Relaxed crystal structures

Co2TiGa (Fm-3m), relaxed in r2SCAN:
{"group": "Fm-3m", "cell": {"a": 5.817}, "sites": [["Co", "8c", 0.25, 0.25, 0.25], ["Ti", "4a", 0, 0, 0], ["Ga", "4b", 0.5, 0.5, 0.5]]}
